Relaxed point defects in MgGeAs2 (I-42d)

Each is one defect in a periodic cell, named by the atoms that it adds and removes. Nearby atoms may have rearranged, and its site needn't be the most stable one. Unless it was free, the lattice is the bulk crystal's, which may come from another functional.

One interstitial Mg atom (As24Ge12Mg13, charge +2), relaxed in r2SCAN+rVV10:
49
Lattice="-8.9217 2.9739 -5.5222 -2.9739 8.9217 5.5222 2.9739 8.9217 -5.5222" pbc="T T T"
Mg -5.948 8.903 -8.331
As -4.498 10.558 -6.966
As -7.452 7.326 -6.909
As -7.434 13.238 -6.909
Mg -2.987 9.046 -5.553
Ge -5.948 11.893 -5.565
Ge -6.029 5.949 -5.527
Mg -8.908 8.907 -5.458
Ge -0.008 11.885 -5.478
Mg -8.909 20.807 -5.514
Mg -2.972 5.94 -5.429
As -4.58 13.355 -4.195
As -7.301 16.37 -4.216
As -7.305 4.456 -4.126
As -4.593 7.422 -4.118
As 1.348 7.448 -4.131
As -7.235 10.394 -4.149
As -1.338 10.394 -4.113
Ge -5.949 14.86 -2.928
Ge -5.951 2.97 -2.776
Mg -8.928 5.959 -2.76
Ge 0.003 8.915 -2.75
Mg -8.953 11.822 -2.831
Mg -2.961 11.907 -2.785
Ge -5.926 8.967 -2.709
Mg -2.962 5.945 -2.471
As -7.413 7.581 -1.396
As -10.412 10.266 -1.382
As -4.385 10.255 -1.376
As -7.462 13.514 -1.447
As -1.479 13.519 -1.406
As -4.443 16.22 -1.442
As -1.503 1.624 -1.33
As -4.499 4.26 -1.32
As -1.427 7.611 -1.288
Mg -5.939 5.967 -0.001
Ge -8.908 8.931 -0.043
Mg -5.944 11.777 -0.02
Mg -0.012 11.886 -0.035
Ge -2.896 14.867 -0.007
Ge -2.954 8.923 0.052
As -1.641 4.46 1.398
As -4.317 7.434 1.394
As -7.597 10.399 1.38
As -1.63 10.448 1.401
As -4.315 13.388 1.41
Mg -5.909 8.986 2.72
Ge -2.97 5.952 2.758
Ge -2.978 11.848 2.832

One interstitial Mg atom (As24Ge12Mg13, charge +1, atomic moments summing to 0.5 μB), relaxed in r2SCAN+rVV10:
49
Lattice="-8.9217 2.9739 -5.5222 -2.9739 8.9217 5.5222 2.9739 8.9217 -5.5222" pbc="T T T"
Mg -5.942 11.897 -11.004
Mg -5.98 8.879 -8.295
Ge -2.984 11.89 -8.272
As -7.419 13.239 -6.955
As -7.439 7.284 -6.871
As -4.506 10.54 -6.946
Ge -5.966 11.898 -5.569
Ge -5.977 5.959 -5.499
Mg -2.964 5.962 -5.485
Mg -8.896 8.911 -5.471
Mg -2.967 9.024 -5.55
Ge 0.011 11.876 -5.489
As -4.572 13.359 -4.221
As -7.331 16.359 -4.203
As -7.284 4.466 -4.111
As -4.537 7.419 -4.062
As 1.34 7.425 -4.136
As -7.277 10.442 -4.138
As -1.336 10.402 -4.113
Ge -5.953 14.85 -2.946
Mg -8.91 5.983 -2.768
Ge -0.001 8.9 -2.765
Mg -8.963 11.803 -2.786
Mg -2.984 11.894 -2.774
Ge -0.012 14.867 -2.753
Ge -5.951 8.989 -2.742
Mg -2.97 5.938 -2.52
As -7.469 13.508 -1.476
As -4.422 16.239 -1.508
As -7.429 7.617 -1.385
As -10.436 10.258 -1.352
As -1.501 13.507 -1.389
As -1.478 1.615 -1.33
As -4.493 4.263 -1.308
As -1.433 7.589 -1.32
As -4.415 10.266 -1.347
Mg -5.941 5.994 -0.017
Ge -8.927 8.926 -0.014
Ge -2.924 8.925 0.032
Mg -5.956 11.82 0
Mg -0.004 11.857 -0.048
Ge -2.947 14.864 -0.005
As -1.642 4.472 1.397
As -4.299 7.44 1.379
As -7.609 10.415 1.387
As -1.561 10.384 1.401
As -4.365 13.422 1.457
Mg -5.883 9.009 2.692
Ge -2.932 11.826 2.785

One interstitial Ge atom (As24Ge13Mg12, charge +4), loosely relaxed in r2SCAN+rVV10:
49
Lattice="-8.9217 2.9739 -5.5222 -2.9739 8.9217 5.5222 2.9739 8.9217 -5.5222" pbc="T T T"
As -7.471 7.3 -7.243
Mg -4.62 7.958 -7.112
As -4.485 10.549 -7.04
As -7.309 13.186 -6.897
Ge -6.023 5.872 -5.659
Ge -5.878 11.832 -5.505
Mg -2.905 9.305 -5.264
As -7.23 16.246 -4.429
As -4.677 7.482 -4.348
As 1.229 7.489 -4.272
As -7.313 10.394 -4.231
As -7.335 4.505 -4.131
As -4.504 13.344 -4.125
As -1.145 10.563 -3.969
Ge -9.486 17.211 -3.94
Mg -8.97 11.903 -2.964
Mg -3.119 5.958 -2.879
Ge -6.019 8.9 -2.866
Ge -5.915 3.002 -2.814
Mg -8.967 6.013 -2.793
Ge -5.93 14.761 -2.804
Ge 0.033 8.909 -2.633
Mg -2.899 11.912 -2.541
As -1.573 7.525 -1.471
As -4.486 10.167 -1.48
As -7.507 13.475 -1.515
As -4.517 4.35 -1.36
As -7.458 7.585 -1.413
As -10.377 10.379 -1.423
As -4.68 16.37 -1.426
As -1.52 1.68 -1.344
As -1.449 13.752 -1.079
Mg 0.017 5.999 -0.154
Mg -0.089 11.656 -0.167
Mg -6.007 11.809 -0.18
Ge -3.074 8.81 -0.058
Ge -8.865 9.068 -0.12
Ge -2.936 3.107 -0.002
Mg -5.978 6 -0.009
Mg -11.848 11.958 -0.046
Ge -3.306 14.968 -0.003
As -1.755 10.352 1.253
As -4.511 13.337 1.293
As -1.585 4.571 1.362
As -4.386 7.41 1.448
As -7.561 10.437 1.359
Ge -3.131 11.812 2.581
Ge -2.919 6.028 2.777
Mg -5.963 8.98 2.766

One interstitial Ge atom (As24Ge13Mg12, charge +2), relaxed in r2SCAN+rVV10:
49
Lattice="-8.9217 2.9739 -5.5222 -2.9739 8.9217 5.5222 2.9739 8.9217 -5.5222" pbc="T T T"
Mg -5.767 9.067 -8.026
As -7.239 13.123 -7.027
As -7.476 7.262 -6.858
As -4.268 10.635 -6.764
Ge -5.92 5.934 -5.505
Mg -8.921 8.98 -5.494
Ge -5.85 11.915 -5.473
Ge -0.01 11.894 -5.507
Mg -2.928 8.932 -5.361
As -7.282 4.459 -4.151
As 1.369 7.351 -4.186
As -7.247 10.439 -4.159
As -7.397 16.346 -4.233
As -4.621 7.435 -4.105
As -4.577 13.483 -4.135
As -1.265 10.406 -4.046
Ge -5.896 3.015 -2.781
Mg -8.865 5.998 -2.825
Mg -2.942 5.975 -2.757
Ge -5.967 8.934 -2.755
Mg -8.86 11.938 -2.799
Mg -2.992 11.906 -2.786
Ge -6.015 14.888 -2.797
Ge 0.066 8.857 -2.747
As -10.407 10.317 -1.475
As -1.494 13.594 -1.45
As -4.568 16.346 -1.471
As -4.407 4.331 -1.392
As -7.467 7.612 -1.371
As -1.465 7.599 -1.375
As -4.464 10.288 -1.408
As -7.416 13.547 -1.369
As -1.572 1.535 -1.328
Mg 0.11 11.715 -0.338
Ge -3.099 14.974 -0.152
Mg -5.923 5.987 -0.066
Ge -8.983 8.983 -0.065
Ge -2.962 8.973 -0.054
Mg -11.854 11.873 -0.004
Mg -5.942 11.892 -0.014
As -4.294 7.475 1.317
As -7.62 10.422 1.329
As -1.611 4.464 1.352
As -1.595 10.47 1.356
As -4.295 13.399 1.361
Ge -1.248 13.409 1.353
Mg -5.969 8.936 2.637
Ge -2.942 5.991 2.669
Ge -3.072 11.797 2.839

One interstitial Ge atom (As24Ge13Mg12, charge +3, atomic moments summing to 0.5 μB), loosely relaxed in r2SCAN+rVV10:
49
Lattice="-8.9217 2.9739 -5.5222 -2.9739 8.9217 5.5222 2.9739 8.9217 -5.5222" pbc="T T T"
Mg -4.761 7.987 -7.162
As -7.507 7.254 -7.003
As -4.487 10.562 -7
As -7.353 13.204 -6.909
Ge -6.014 5.856 -5.553
Ge -5.894 11.874 -5.52
Mg -2.897 9.246 -5.322
As -4.662 7.488 -4.302
As -7.262 16.29 -4.317
As 1.308 7.426 -4.223
As -7.296 10.431 -4.204
As -4.524 13.375 -4.163
As -7.324 4.454 -4.095
As -1.162 10.513 -4.012
Ge -9.736 16.946 -3.889
Mg -3.055 5.966 -2.871
Mg -8.955 11.917 -2.904
Ge -5.905 2.972 -2.783
Mg -8.952 6 -2.788
Ge -6.011 8.921 -2.835
Ge -5.938 14.784 -2.819
Ge 0.046 8.882 -2.677
Mg -2.924 11.91 -2.673
As -1.561 7.565 -1.455
As -4.49 10.239 -1.476
As -10.407 10.339 -1.46
As -7.492 13.504 -1.467
As -1.532 1.615 -1.367
As -4.473 4.339 -1.383
As -7.466 7.593 -1.406
As -4.667 16.364 -1.439
As -1.51 13.709 -1.332
Mg -0.068 11.789 -0.195
Mg -0.014 6.042 -0.079
Ge -3.037 8.912 -0.074
Ge -8.911 9.044 -0.103
Mg -5.965 11.88 -0.119
Ge -3.196 14.99 -0.074
Ge -2.929 3.055 -0.02
Mg -5.95 6 -0.045
Mg -11.846 11.912 -0.031
As -1.587 4.531 1.343
As -7.572 10.444 1.324
As -1.685 10.412 1.278
As -4.4 13.387 1.309
As -4.352 7.465 1.362
Ge -2.954 6.016 2.69
Mg -5.984 8.955 2.71
Ge -3.089 11.819 2.658

One interstitial Ge atom (As24Ge13Mg12, charge +1, atomic moments summing to 0.6 μB), loosely relaxed in r2SCAN+rVV10:
49
Lattice="-8.9217 2.9739 -5.5222 -2.9739 8.9217 5.5222 2.9739 8.9217 -5.5222" pbc="T T T"
Mg -5.83 8.951 -8.128
As -7.356 13.198 -6.963
As -4.374 10.619 -6.875
As -7.528 7.191 -6.822
Ge -5.874 5.94 -5.52
Mg -8.909 8.947 -5.463
Mg -2.956 8.978 -5.471
Ge -5.883 11.934 -5.524
Ge -0.015 11.833 -5.442
Mg -8.769 20.676 -5.399
As -7.356 16.402 -4.292
As 1.296 7.342 -4.191
As -7.214 10.425 -4.165
As -4.565 13.461 -4.178
As -7.23 4.478 -4.128
As -4.537 7.426 -4.128
As -1.348 10.397 -4.017
Ge -5.996 14.949 -2.903
Ge -5.871 2.989 -2.792
Mg -8.874 5.969 -2.795
Ge -5.894 8.927 -2.777
Mg -8.815 11.949 -2.798
Mg -3.013 11.935 -2.756
Mg -2.887 5.949 -2.749
Ge 0.036 8.867 -2.741
As -4.607 16.506 -1.682
As -10.34 10.295 -1.478
As -4.35 4.271 -1.4
As -7.389 7.585 -1.416
As -4.434 10.275 -1.373
As -7.345 13.588 -1.41
As -1.577 13.668 -1.437
As -1.446 7.581 -1.343
As -1.591 1.329 -1.105
Ge -3.245 15.129 -0.264
Mg 0.019 11.849 -0.219
Mg -5.871 5.947 -0.083
Ge -8.878 8.959 -0.084
Ge -2.925 8.96 -0.017
Mg -5.838 11.99 -0.032
As -7.553 10.514 1.244
As -4.275 7.455 1.317
As -1.617 4.444 1.384
As -1.626 10.466 1.424
As -4.171 13.403 1.415
Ge -1.607 13.438 1.394
Mg -5.899 9.031 2.554
Ge -2.944 5.98 2.708
Ge -3.184 11.625 3.001

As in place of one Mg atom (As25Ge12Mg11, charge +3), relaxed in r2SCAN+rVV10:
48
Lattice="-8.9217 2.9739 -5.5222 -2.9739 8.9217 5.5222 2.9739 8.9217 -5.5222" pbc="T T T"
Mg -6.045 14.914 -8.253
Mg -5.873 8.889 -8.214
Ge -3.005 11.782 -8.234
As -7.467 7.278 -6.906
As -7.41 13.247 -6.859
As -4.475 10.511 -6.794
Ge -5.967 5.922 -5.611
Ge -5.959 11.901 -5.477
Mg -8.892 14.92 -5.542
Mg -3.041 8.817 -5.409
Ge -0.043 11.882 -5.432
Ge -5.95 17.867 -5.431
As -7.33 10.393 -4.153
As -4.583 13.397 -4.156
As -7.375 4.42 -4.132
As 1.431 7.452 -4.137
As -1.368 10.366 -4.124
As -7.287 16.358 -4.109
As -4.739 7.314 -4.047
Mg -2.958 5.937 -2.773
Ge -6.002 8.947 -2.758
Mg -2.99 11.899 -2.779
Mg -8.88 11.983 -2.823
Ge -5.917 14.867 -2.774
Mg -3.014 17.75 -2.807
Ge 0.038 8.995 -2.748
As -1.459 7.579 -1.45
As -1.464 1.563 -1.375
As -4.423 4.257 -1.425
As -7.519 7.649 -1.393
As -10.434 10.345 -1.389
As -4.475 10.268 -1.404
As -7.401 13.52 -1.389
As -1.468 13.527 -1.42
As -4.488 16.217 -1.339
Mg -5.97 5.947 -0.08
Ge -2.947 8.944 -0.08
Ge -2.938 14.862 -0.081
Mg -0.025 5.959 -0.034
Mg -5.89 11.944 0.005
As -4.327 7.468 1.273
As -1.591 10.41 1.297
As -1.643 4.51 1.379
As -7.546 10.454 1.391
As -4.241 13.422 1.42
Ge -3.07 5.988 2.696
Ge -2.881 11.853 2.709
As -2.977 8.917 5.516

As in place of one Mg atom (As25Ge12Mg11, charge +1), relaxed in r2SCAN+rVV10:
48
Lattice="-8.9217 2.9739 -5.5222 -2.9739 8.9217 5.5222 2.9739 8.9217 -5.5222" pbc="T T T"
Mg -5.848 8.908 -8.282
Ge -3.046 11.807 -8.328
Mg -6.08 14.863 -8.344
As -7.442 7.301 -6.97
As -4.468 10.535 -6.841
As -7.444 13.271 -6.828
Ge -6.017 5.899 -5.616
Mg -2.982 8.874 -5.49
Ge -5.959 11.891 -5.483
Ge -5.8 17.698 -5.497
Mg -8.94 14.888 -5.436
Mg -2.978 14.875 -5.424
As -7.46 4.354 -4.22
As -4.682 7.363 -4.195
As -1.38 10.454 -4.159
As 1.459 7.508 -4.132
As -7.317 10.374 -4.14
As -4.594 13.344 -4.083
As -7.226 16.324 -4.11
Mg -2.985 5.968 -2.82
Ge -5.959 8.873 -2.786
Ge 0.03 9.037 -2.79
Mg -8.921 11.875 -2.757
Mg -2.98 11.872 -2.687
Ge -5.924 14.837 -2.728
As -4.614 4.417 -1.499
As -1.465 7.604 -1.469
As -7.392 7.441 -1.445
As -4.488 10.212 -1.366
As -7.434 13.492 -1.377
As -1.439 13.535 -1.372
As -4.438 16.228 -1.379
As -1.593 1.805 -1.268
As -10.252 10.158 -1.271
Mg -0.007 5.964 -0.067
Ge -3.154 3.149 -0.025
Ge -2.954 8.908 -0.011
Mg -5.92 11.907 0.008
Ge -2.909 14.911 -0.047
As -1.679 4.531 1.332
As -4.286 7.466 1.432
As -7.534 10.391 1.384
As -1.652 10.394 1.419
As -4.271 13.444 1.355
Ge -2.933 5.984 2.798
Mg -5.899 8.979 2.821
Ge -3.013 11.905 2.75
As -2.986 8.87 5.308

As in place of one Mg atom (As25Ge12Mg11, charge +2, atomic moments summing to 0.5 μB), relaxed in r2SCAN+rVV10:
48
Lattice="-8.9217 2.9739 -5.5222 -2.9739 8.9217 5.5222 2.9739 8.9217 -5.5222" pbc="T T T"
Ge -3.014 11.803 -8.272
Mg -6.051 14.89 -8.27
Mg -5.866 8.899 -8.231
As -7.455 7.283 -6.925
As -4.467 10.533 -6.816
As -7.427 13.248 -6.838
Ge -5.986 5.918 -5.59
Ge -5.954 11.896 -5.47
Ge -0.085 11.955 -5.484
Mg -8.915 14.896 -5.49
Mg -2.995 14.862 -5.54
Ge -5.905 17.801 -5.464
Mg -3.004 8.86 -5.449
As -7.398 4.41 -4.143
As -4.693 7.356 -4.115
As 1.437 7.466 -4.119
As -7.324 10.387 -4.146
As -1.363 10.408 -4.132
As -4.584 13.376 -4.116
As -7.27 16.345 -4.106
Mg -2.969 5.95 -2.796
Ge -5.981 8.918 -2.772
Ge 0.031 9.001 -2.758
Mg -8.891 11.944 -2.798
Ge -5.923 14.858 -2.752
Mg -2.991 17.795 -2.795
Mg -2.984 11.886 -2.731
As -4.494 4.321 -1.45
As -1.468 7.59 -1.45
As -1.556 1.681 -1.387
As -7.466 7.571 -1.409
As -10.346 10.246 -1.379
As -4.482 10.243 -1.384
As -7.42 13.518 -1.379
As -1.455 13.528 -1.391
As -4.466 16.223 -1.356
Ge -2.925 14.888 -0.06
Mg -0.014 5.964 -0.049
Ge -2.958 8.924 -0.046
Mg -5.91 11.927 0.002
As -4.311 7.445 1.334
As -1.638 4.502 1.355
As -7.553 10.428 1.377
As -1.625 10.399 1.354
As -4.26 13.43 1.38
Ge -3.01 5.965 2.729
Ge -2.941 11.885 2.72
As -2.981 8.913 5.437

As in place of one Ge atom (As25Ge11Mg12, charge +1), relaxed in r2SCAN+rVV10:
48
Lattice="-8.9217 2.9739 -5.5222 -2.9739 8.9217 5.5222 2.9739 8.9217 -5.5222" pbc="T T T"
Mg -5.992 8.899 -8.294
As -7.444 7.275 -6.891
As -4.466 10.549 -6.919
As -7.435 13.224 -6.92
Ge -5.949 5.954 -5.516
Mg -2.957 8.908 -5.509
As -5.951 11.892 -5.514
As -7.3 4.457 -4.157
As 1.357 7.424 -4.173
As -4.593 7.433 -4.138
As -7.307 10.41 -4.112
As -1.326 10.4 -4.131
As -4.593 13.391 -4.124
As -7.303 16.364 -4.142
Ge -5.944 3.001 -2.779
Mg -2.98 5.939 -2.753
Mg -8.89 5.953 -2.776
Ge -5.915 8.915 -2.753
Ge -0.004 8.866 -2.787
Mg -2.966 11.856 -2.75
Ge -5.985 14.873 -2.755
Mg -8.943 11.936 -2.743
As -1.49 1.631 -1.39
As -4.462 4.303 -1.361
As -7.444 7.603 -1.391
As -1.494 7.575 -1.371
As -10.406 10.251 -1.397
As -7.437 13.526 -1.357
As -1.499 13.526 -1.401
As -4.456 16.195 -1.395
As -4.468 10.268 -1.349
Ge -2.962 2.963 0.001
Mg -0.017 5.93 -0.009
Mg -5.943 5.97 -0.033
Ge -8.93 8.93 0
Ge -2.973 8.922 0.008
Mg -5.958 11.898 0.032
Mg -0.019 11.908 0.005
Ge -2.983 14.852 -0.006
As -1.628 4.444 1.398
As -4.319 7.43 1.377
As -7.591 10.398 1.404
As -1.631 10.416 1.379
As -4.324 13.386 1.391
Ge -2.98 5.94 2.745
Mg -5.941 8.915 2.756
Ge -2.981 11.893 2.752
Mg -2.971 8.922 5.492

Mg in place of one As atom (As23Ge12Mg13, charge +1), loosely relaxed in r2SCAN+rVV10:
48
Lattice="-8.9217 2.9739 -5.5222 -2.9739 8.9217 5.5222 2.9739 8.9217 -5.5222" pbc="T T T"
Mg -5.822 8.96 -8.274
Ge -3.275 11.984 -8.074
As -7.489 7.458 -7.017
As -7.299 13.176 -6.94
As -4.416 10.408 -6.666
Ge -6.253 6.004 -5.551
Mg -8.819 14.841 -5.597
Ge -0.005 11.921 -5.471
Ge -5.883 17.765 -5.485
Mg -2.928 8.769 -5.358
Ge -5.931 11.814 -5.446
As -4.744 7.346 -4.146
As 1.325 7.367 -4.073
As -7.347 10.396 -4.105
As -1.307 10.391 -4.11
As -4.552 13.348 -4.135
As -7.266 16.318 -4.135
Mg -8.873 12.022 -2.867
Mg -8.795 5.859 -2.837
Mg -3.052 5.934 -2.778
Ge -5.949 8.921 -2.777
Ge -5.869 14.861 -2.779
Ge 0.025 8.923 -2.743
Mg -2.931 11.893 -2.731
As -1.46 1.748 -1.393
As -4.459 4.264 -1.378
As -7.375 7.535 -1.398
As -1.554 7.619 -1.425
As -4.503 10.292 -1.378
As -1.413 13.552 -1.364
As -7.5 13.676 -1.361
As -4.405 16.242 -1.389
As -10.258 10.318 -1.337
Mg -0.394 17.581 -0.3
Mg -5.873 5.934 0.027
Mg -0.064 6.014 -0.045
Ge -2.987 8.976 -0.016
Mg -6.005 11.924 -0.043
Ge -2.968 14.854 -0.015
Mg -9.223 12.324 0.336
As -1.633 10.485 1.327
As -4.378 13.409 1.321
As -1.562 4.46 1.41
As -4.292 7.496 1.417
As -7.678 10.486 1.448
Ge -2.97 11.999 2.69
Ge -2.938 5.994 2.77
Mg -5.94 9.027 2.757

Mg in place of one As atom (As23Ge12Mg13, charge +3), relaxed in r2SCAN+rVV10:
48
Lattice="-8.9217 2.9739 -5.5222 -2.9739 8.9217 5.5222 2.9739 8.9217 -5.5222" pbc="T T T"
Mg -5.855 8.85 -8.265
Ge -3.025 11.824 -8.059
As -7.558 7.377 -6.966
As -7.325 13.214 -6.978
As -4.501 10.472 -6.772
Ge -6.073 6.097 -5.586
Mg -8.845 14.836 -5.604
Ge -5.956 11.892 -5.47
Ge -5.904 17.76 -5.497
Mg -2.898 8.872 -5.429
Mg -2.974 14.893 -5.445
As -7.333 10.41 -4.161
As -4.689 7.426 -4.15
As -1.279 10.425 -4.143
As -4.573 13.332 -4.092
As -7.266 16.293 -4.145
As 1.275 7.304 -3.995
Mg -8.927 11.961 -2.905
Mg -3.014 5.938 -2.779
Mg -8.876 5.954 -2.832
Ge -5.962 8.967 -2.787
Ge -5.865 14.878 -2.781
Ge 0.004 8.924 -2.736
Mg -2.886 11.896 -2.734
As -1.457 1.707 -1.355
As -7.385 7.557 -1.413
As -1.576 7.642 -1.428
As -4.481 10.303 -1.418
As -7.529 13.621 -1.402
As -4.439 16.213 -1.351
As -4.488 4.329 -1.325
As -10.294 10.326 -1.305
As -1.423 13.563 -1.342
Mg -0.383 17.573 -0.15
Mg -0.078 6.055 -0.063
Mg -5.951 11.929 -0.077
Ge -2.931 3.018 0.047
Ge -3.022 8.973 -0.024
Ge -2.993 14.819 0.016
Mg -9.153 12.281 0.292
As -1.639 10.455 1.296
As -1.588 4.535 1.397
As -4.32 7.502 1.412
As -7.589 10.431 1.414
As -4.381 13.367 1.363
Ge -2.979 11.902 2.684
Ge -2.983 6.023 2.784
Mg -5.923 8.967 2.818

Mg in place of one As atom (As23Ge12Mg13, charge +5), loosely relaxed in r2SCAN+rVV10:
48
Lattice="-8.9217 2.9739 -5.5222 -2.9739 8.9217 5.5222 2.9739 8.9217 -5.5222" pbc="T T T"
Mg -5.902 8.868 -8.33
Mg -6.198 15.078 -8.083
Ge -2.706 11.521 -7.805
As -7.575 7.325 -6.982
As -7.398 13.168 -6.921
As -4.526 10.479 -6.825
Ge -5.856 6.253 -5.834
Ge -5.939 11.935 -5.455
Ge -5.925 17.774 -5.495
Mg -2.912 8.875 -5.383
Ge 0.046 11.931 -5.387
Mg -3.009 14.904 -5.443
As -7.293 10.384 -4.225
As -7.276 16.298 -4.158
As -4.692 7.332 -4.098
As -1.308 10.435 -4.086
As -4.546 13.333 -4.073
As 1.259 7.337 -4.008
Mg -8.956 11.897 -3.01
Mg -2.961 5.897 -2.767
Ge -5.981 8.965 -2.814
Ge -5.807 14.941 -2.836
Ge -0.042 8.906 -2.723
Mg -2.882 11.912 -2.685
Mg -2.943 17.908 -2.651
As -4.483 10.266 -1.456
As -7.489 13.558 -1.526
As -7.385 7.589 -1.39
As -1.589 7.611 -1.414
As -1.464 1.736 -1.304
As -4.451 4.338 -1.259
As -10.309 10.344 -1.308
As -1.425 13.587 -1.317
As -4.459 16.222 -1.319
Mg -0.417 17.568 -0.181
Mg -0.069 6.051 -0.079
Mg -5.836 11.969 -0.133
Ge -3.051 8.947 -0.049
Mg 0.019 11.85 -0.04
Ge -2.991 14.835 0.028
Mg -9.035 12.236 0.116
As -1.684 10.413 1.283
As -1.63 4.628 1.401
As -4.389 7.531 1.403
As -7.548 10.478 1.357
As -4.357 13.369 1.371
Ge -3.009 11.848 2.655
Ge -3.069 6.052 2.756

Mg in place of one As atom (As23Ge12Mg13, charge -1), loosely relaxed in r2SCAN+rVV10:
48
Lattice="-8.9217 2.9739 -5.5222 -2.9739 8.9217 5.5222 2.9739 8.9217 -5.5222" pbc="T T T"
Mg -5.872 8.988 -8.374
Ge -3.325 12.086 -7.962
As -7.455 7.486 -7.012
As -7.232 13.191 -7.048
As -4.491 10.404 -6.692
Mg 2.694 9.029 -5.453
Ge -6.019 11.806 -5.45
Ge -6.185 6.136 -5.426
Mg -2.895 8.84 -5.424
As 1.284 7.37 -4.179
As -4.612 13.337 -4.154
As -7.32 16.314 -4.206
As -4.619 7.476 -4.074
As -1.275 10.373 -4.131
As -7.391 10.396 -4.034
Mg -8.35 5.403 -3.19
Mg -2.946 11.876 -2.786
Ge -5.946 14.864 -2.806
Mg -3.025 5.945 -2.704
Ge -5.951 8.944 -2.707
Ge 0.034 8.873 -2.747
Mg -8.949 12.006 -2.748
As -1.475 1.665 -1.561
As -7.475 7.525 -1.456
As -4.443 16.244 -1.463
As -1.454 13.554 -1.45
As -4.42 4.232 -1.298
As -1.506 7.607 -1.335
As -4.505 10.336 -1.325
As -7.519 13.689 -1.282
As -10.47 10.449 -1.223
Mg 0.095 11.863 -0.218
Ge -3.006 14.846 -0.081
Ge -2.859 2.938 0.019
Mg -5.937 5.944 -0.018
Ge -8.951 8.93 -0.019
Ge -2.993 8.972 0.009
Mg -0.073 5.91 0.064
Mg -6.049 11.922 0.061
Mg -9.343 12.439 0.445
As -1.582 10.495 1.295
As -4.371 13.415 1.345
As -4.271 7.409 1.351
As -1.409 4.207 1.512
As -7.796 10.52 1.502
Mg -5.94 8.96 2.622
Ge -2.817 5.944 2.74
Ge -2.93 11.992 2.683

Mg in place of one As atom (As23Ge12Mg13, charge -3), loosely relaxed in r2SCAN+rVV10:
48
Lattice="-8.9217 2.9739 -5.5222 -2.9739 8.9217 5.5222 2.9739 8.9217 -5.5222" pbc="T T T"
Ge -3.35 11.719 -8.561
Mg -5.976 9.006 -8.532
Mg -6.172 14.763 -8.303
As -7.516 7.388 -7.208
As -4.542 10.37 -6.858
As -7.536 13.098 -6.825
Ge -6.275 5.831 -5.811
Mg -2.925 8.884 -5.488
Ge -5.988 11.775 -5.501
Mg -2.871 14.727 -5.534
Mg -8.22 3.766 -4.896
As 1.423 7.643 -4.401
As -4.748 7.33 -4.339
As -1.28 10.43 -4.16
As -4.584 13.298 -4.183
As -7.243 16.351 -4.218
As -7.414 10.345 -4.111
Mg -6.332 5.487 -3.148
Mg -3.129 5.812 -2.839
Ge -6.024 8.793 -2.829
Ge -0.035 8.818 -2.832
Mg -2.947 11.851 -2.768
Ge -5.933 14.83 -2.838
Mg -9.047 11.876 -2.73
Mg -2.832 17.841 -2.614
As -4.643 4.065 -1.553
As -1.596 7.46 -1.474
As -4.528 10.194 -1.458
As -7.476 13.555 -1.493
As -7.449 7.387 -1.386
As -1.482 13.572 -1.409
As -4.454 16.172 -1.401
As -1.162 1.426 -1.175
As -10.5 10.54 -0.981
Ge -2.805 3.007 -0.059
Mg -0.039 5.869 -0.064
Ge -3.02 8.871 -0.069
Mg -6.094 11.833 -0.075
Ge -8.838 8.965 -0.019
Mg -0.009 11.918 -0.035
Ge -2.965 14.868 0.013
As -1.661 10.399 1.268
As -4.408 13.321 1.284
As -4.343 7.419 1.368
As -1.626 4.592 1.53
As -7.516 10.324 1.504
Ge -3.083 11.811 2.684
Ge -2.906 6.141 2.904

Mg in place of one As atom (As23Ge12Mg13, charge +2, atomic moments summing to 0.6 μB), loosely relaxed in r2SCAN+rVV10:
48
Lattice="-8.9217 2.9739 -5.5222 -2.9739 8.9217 5.5222 2.9739 8.9217 -5.5222" pbc="T T T"
Mg -5.834 8.923 -8.266
Ge -3.176 11.934 -8.069
As -7.529 7.428 -7.005
As -7.307 13.191 -6.954
As -4.451 10.436 -6.697
Ge -6.167 6.063 -5.568
Mg -8.827 14.842 -5.604
Ge 0.016 11.922 -5.476
Mg -2.931 14.871 -5.452
Ge -5.89 17.762 -5.486
Mg -2.898 8.811 -5.388
Ge -5.949 11.844 -5.449
As -4.722 7.393 -4.146
As -7.347 10.399 -4.122
As -1.298 10.41 -4.12
As -4.575 13.341 -4.104
As -7.273 16.313 -4.138
As 1.309 7.341 -4.045
Mg -8.893 12.004 -2.884
Mg -8.806 5.876 -2.841
Mg -3.031 5.94 -2.778
Ge -5.96 8.944 -2.769
Ge -5.877 14.879 -2.777
Ge 0.023 8.926 -2.745
Mg -2.917 11.896 -2.726
As -1.46 1.731 -1.386
As -7.377 7.535 -1.396
As -1.559 7.635 -1.43
As -4.494 10.296 -1.388
As -1.414 13.558 -1.357
As -7.513 13.651 -1.369
As -4.413 16.227 -1.377
As -4.471 4.304 -1.346
As -10.26 10.312 -1.334
Mg -0.411 17.54 -0.293
Mg -0.075 6.032 -0.048
Ge -3 8.973 -0.017
Mg -5.991 11.918 -0.049
Ge -2.977 14.834 0
Mg -9.212 12.314 0.319
As -1.629 10.473 1.308
As -4.385 13.39 1.335
As -1.562 4.474 1.402
As -4.294 7.496 1.425
As -7.653 10.471 1.438
Ge -2.976 11.952 2.675
Ge -2.943 5.996 2.771
Mg -5.94 9.009 2.766
